Relaxed structures from a DFT study of a regular O atom near the interface of amorphous HfO2 on amorphous InGaZn4O7

They can include metastable forms and reference structures, such as a clean host or a free molecule. Learned potentials proposed many of the starting structures, and made any amorphous part.

A reaction's end (Ga11HHf40In11O157Zn44, charge +1), relaxed in HSE06:
264
Lattice="11 0 0 0 11 0 0 0 26.5684" pbc="T T T"
O 4.343 8.665 0.124
O 10.938 7.105 0.528
O 2.931 6.516 0.638
In 1.456 2.523 0.845
O 6.773 8.993 0.861
O 9.719 9.484 0.886
Zn 0.148 10.802 0.995
Zn 7.308 7.122 1.082
O 6.176 5.548 1.323
Zn 5.884 1.793 1.38
Zn 2.817 8.407 1.391
O 5.087 0.002 1.479
O 1.313 4.49 1.463
In 7.994 10.522 1.524
Zn 4.402 6.02 1.9
O 1.719 9.904 1.853
O 10.861 1.591 2.006
Zn 10.156 7.84 2.146
Zn 3.279 0.08 2.232
O 7.816 1.413 2.314
Zn 5.501 9.233 2.395
O 2.609 1.889 2.484
O 5.397 3.213 2.581
O 8.888 4.12 2.7
Zn 6.903 4.36 2.71
Ga 9.301 2.356 2.765
O 8.423 7.284 2.826
O 4.283 7.836 2.776
H 0.62 9.591 3.137
Zn 1.514 5.183 3.21
O 7.019 9.952 3.538
O 3.495 5.472 3.625
O 0.125 6.515 3.643
Zn 0.987 1.889 3.727
In 3.751 3.228 3.743
O 10.846 9.319 3.722
O 4.013 10.566 4.023
In 9.03 5.684 4.144
Zn 5.794 0.256 4.389
O 1.75 3.567 4.442
Zn 7.799 8.502 4.421
O 9.999 1.889 4.495
Ga 3.822 7.148 4.464
O 7.075 4.871 4.634
O 2.332 8.307 4.688
Ga 0.571 7.844 4.813
Zn 10.217 10.956 4.775
O 1.331 0.324 5.124
O 5.01 2.079 5.051
Ga 2.794 10.046 5.225
Zn 6.374 3.35 5.516
O 5.186 7.452 5.628
O 8.257 7.177 5.664
O 10.02 4.96 5.867
Zn 1.017 4.648 5.955
Zn 9.569 3.053 6.11
O 8.948 10.404 6.068
Zn 6.519 6.091 6.16
O 6.068 10.861 6.358
O 2.242 6.019 6.481
O 0.023 7.945 6.523
Ga 1.216 1.355 6.683
O 7.787 2.413 6.729
Zn 4.694 1.281 6.785
Zn 5.391 9.007 6.799
Ga 7.734 0.502 6.929
O 0.448 2.977 6.944
O 5.346 4.509 6.917
O 3.419 9.604 6.912
In 9.453 6.575 7.335
O 2.872 1.167 7.447
Zn 10.203 9.569 7.38
Zn 3.672 5.239 7.539
O 0.128 0.291 7.719
Zn 1.901 7.508 7.721
O 7.621 5.535 7.99
O 6.357 8.335 8.383
O 5.272 2.006 8.509
In 6.576 3.659 8.455
Ga 2.69 10.444 8.489
O 7.74 0.241 8.734
Zn 0.654 3.893 8.746
O 10.694 5.587 8.728
O 9.415 8.38 8.742
O 1.462 9.068 8.804
O 3.518 6.877 8.917
O 2.616 4.12 8.958
Zn 3.339 2.331 9.227
Ga 0.259 0.916 9.455
Zn 4.648 8.348 9.513
Zn 5.763 0.524 9.63
In 6.743 6.455 9.64
O 4.208 10.242 9.626
O 2.052 0.736 9.845
O 10.7 2.584 9.821
In 7.731 9.335 9.804
O 5.376 4.879 10.048
In 10.965 8.948 10.316
Zn 8.287 1.349 10.418
O 7.385 3.113 10.405
O 10.126 10.866 10.387
In 3.332 5.487 10.497
Ga 10.288 5.928 10.466
O 8.443 6.116 10.876
O 6.08 7.983 10.886
O 4.091 2.072 11.049
O 0.55 7.121 11.046
O 6.939 10.972 11.085
Zn 5.591 3.323 11.385
O 8.957 8.852 11.484
In 3.331 10.973 11.549
Zn 8.438 4.267 11.636
O 10.434 4.559 11.708
Zn 10.771 2.628 11.781
O 1.594 9.787 11.919
O 2.306 4.593 12.1
O 3.724 6.904 12.092
Zn 2.066 7.941 12.175
Zn 9.412 10.616 12.242
O 9.087 1.598 12.29
Zn 2.76 2.664 12.409
Zn 8.304 7.387 12.553
Ga 5.168 7.952 12.603
O 4.72 9.742 12.587
Zn 6.377 10.786 12.936
O 1.028 1.828 12.972
Zn 0.55 5.447 13.089
O 5.146 4.01 13.172
O 6.551 7.027 13.432
O 3.717 0.941 13.459
O 8.179 4.1 13.555
Zn 3.486 5.106 13.639
Zn 1.037 10.864 13.696
O 6.537 1.619 13.767
O 1.384 7.121 13.778
Ga 8.266 2.272 13.854
O 9.554 6.655 13.884
O 10.2 9.973 13.876
Zn 6.492 5.085 13.978
Zn 10.74 8.123 14.339
O 7.172 9.592 14.277
O 2.956 3.198 14.413
O 10.921 4.261 14.639
Zn 4.071 10.265 14.613
Hf 4.807 2.238 14.679
O 4.514 8.206 14.715
O 2.178 9.728 14.888
Hf 1.132 2.689 14.981
O 9.291 1.526 15.179
Hf 9.276 5.26 15.355
O 3.095 5.763 15.442
Hf 2.569 7.72 15.42
Hf 8.738 10.33 15.374
Hf 6.508 7.846 15.53
O 0.964 0.86 15.598
O 7.265 5.897 15.618
O 4.764 0.692 16.014
O 5.096 3.773 16.036
O 8.468 8.349 16.112
O 8.183 3.765 16.228
O 0.639 7.944 16.16
O 7.529 0.461 16.549
O 10.244 9.999 16.619
O 1.811 3.319 16.807
Hf 1.301 10.28 16.866
O 5.376 6.573 17.01
O 5.865 9.103 17.005
Hf 3.372 4.63 17.113
O 9.812 6.03 17.138
Hf 8.717 2.073 17.214
O 2.896 8.773 17.184
Hf 6.582 4.715 17.367
Hf 10.089 8.041 17.463
Hf 5.837 0.068 17.66
O 1.923 0.708 18.076
O 10.226 3.511 18.056
Hf 4.465 7.928 18.18
O 10.131 1.035 18.292
O 7.226 2.856 18.321
O 2.963 6.224 18.307
Hf 0.889 2.312 18.502
O 4.867 4.261 18.49
O 0.317 9.396 18.639
O 7.662 5.811 18.741
O 8.741 8.664 18.92
O 7.471 0.278 19.009
O 4.723 9.878 18.962
O 5.078 1.488 19.209
O 2.299 3.799 19.21
Hf 9.527 5.092 19.182
O 0.295 6.869 19.343
Hf 9.34 10.607 19.552
O 5.617 7.419 19.831
Hf 4.165 3.229 20.078
Hf 1.84 5.683 20.062
Hf 7.176 1.974 20.299
Hf 7.64 7.681 20.282
O 8.618 3.623 20.374
Hf 1.046 8.76 20.365
O 0.596 2.003 20.509
O 2.373 10.307 20.538
Hf 4.331 10.969 20.542
O 2.743 7.572 20.604
O 10.915 4.672 20.728
O 8.952 1.11 20.845
O 8.962 6.395 20.917
O 10.849 10.334 21.04
O 5.876 3.408 21.102
O 3.298 1.664 21.155
O 3.56 5.007 21.174
O 8.319 9.509 21.287
O 6.13 0.513 21.43
Hf 9.975 2.725 21.561
Hf 4.665 7.383 21.658
Hf 1.55 0.71 21.793
O 4.688 9.439 21.881
O 10.916 7.984 22.067
O 6.685 7.971 22.153
O 1.384 5.955 22.298
Hf 10.21 5.879 22.43
O 7.834 2.527 22.672
O 5.698 5.884 22.674
Hf 6.564 10.028 22.7
Hf 9.838 9.863 22.82
O 10.828 1.155 22.936
Hf 6.524 4.069 22.95
O 1.73 3.311 22.988
O 1.624 9.715 22.956
Hf 2.963 4.722 23.127
O 10.279 3.932 23.192
O 3.528 7.286 23.348
O 8.249 5.491 23.415
Hf 1.496 7.712 23.451
O 4.605 3.491 23.622
O 8.245 10.877 23.563
O 2.343 1.021 23.731
O 8.791 8.278 23.792
Hf 7.082 7.07 24.088
O 5.694 0.597 24.238
Hf 0.524 2.491 24.463
O 10.938 6.715 24.47
O 5.996 8.882 24.491
Hf 7.742 1.521 24.628
O 10.766 9.658 24.701
Hf 4.027 1.902 24.834
Zn 9.117 4.145 24.881
O 2.454 5.699 24.86
Hf 1.813 10.451 24.903
O 7.16 3.586 24.953
O 9.527 2.096 25.099
O 5.571 6.147 25.283
O 2.121 8.448 25.268
Hf 3.89 7.203 25.446
O 2.36 2.899 25.594
Hf 9.832 8.088 25.611
O 3.61 0.031 25.726
O 10.965 4.106 25.738
O 8.181 6.987 25.907
O 0.826 0.849 26.047
Hf 5.522 10.215 26.019
Zn 5.891 4.413 26.244
O 7.233 0.435 26.321
O 5.069 2.627 26.358
Hf 1.081 5.634 26.382
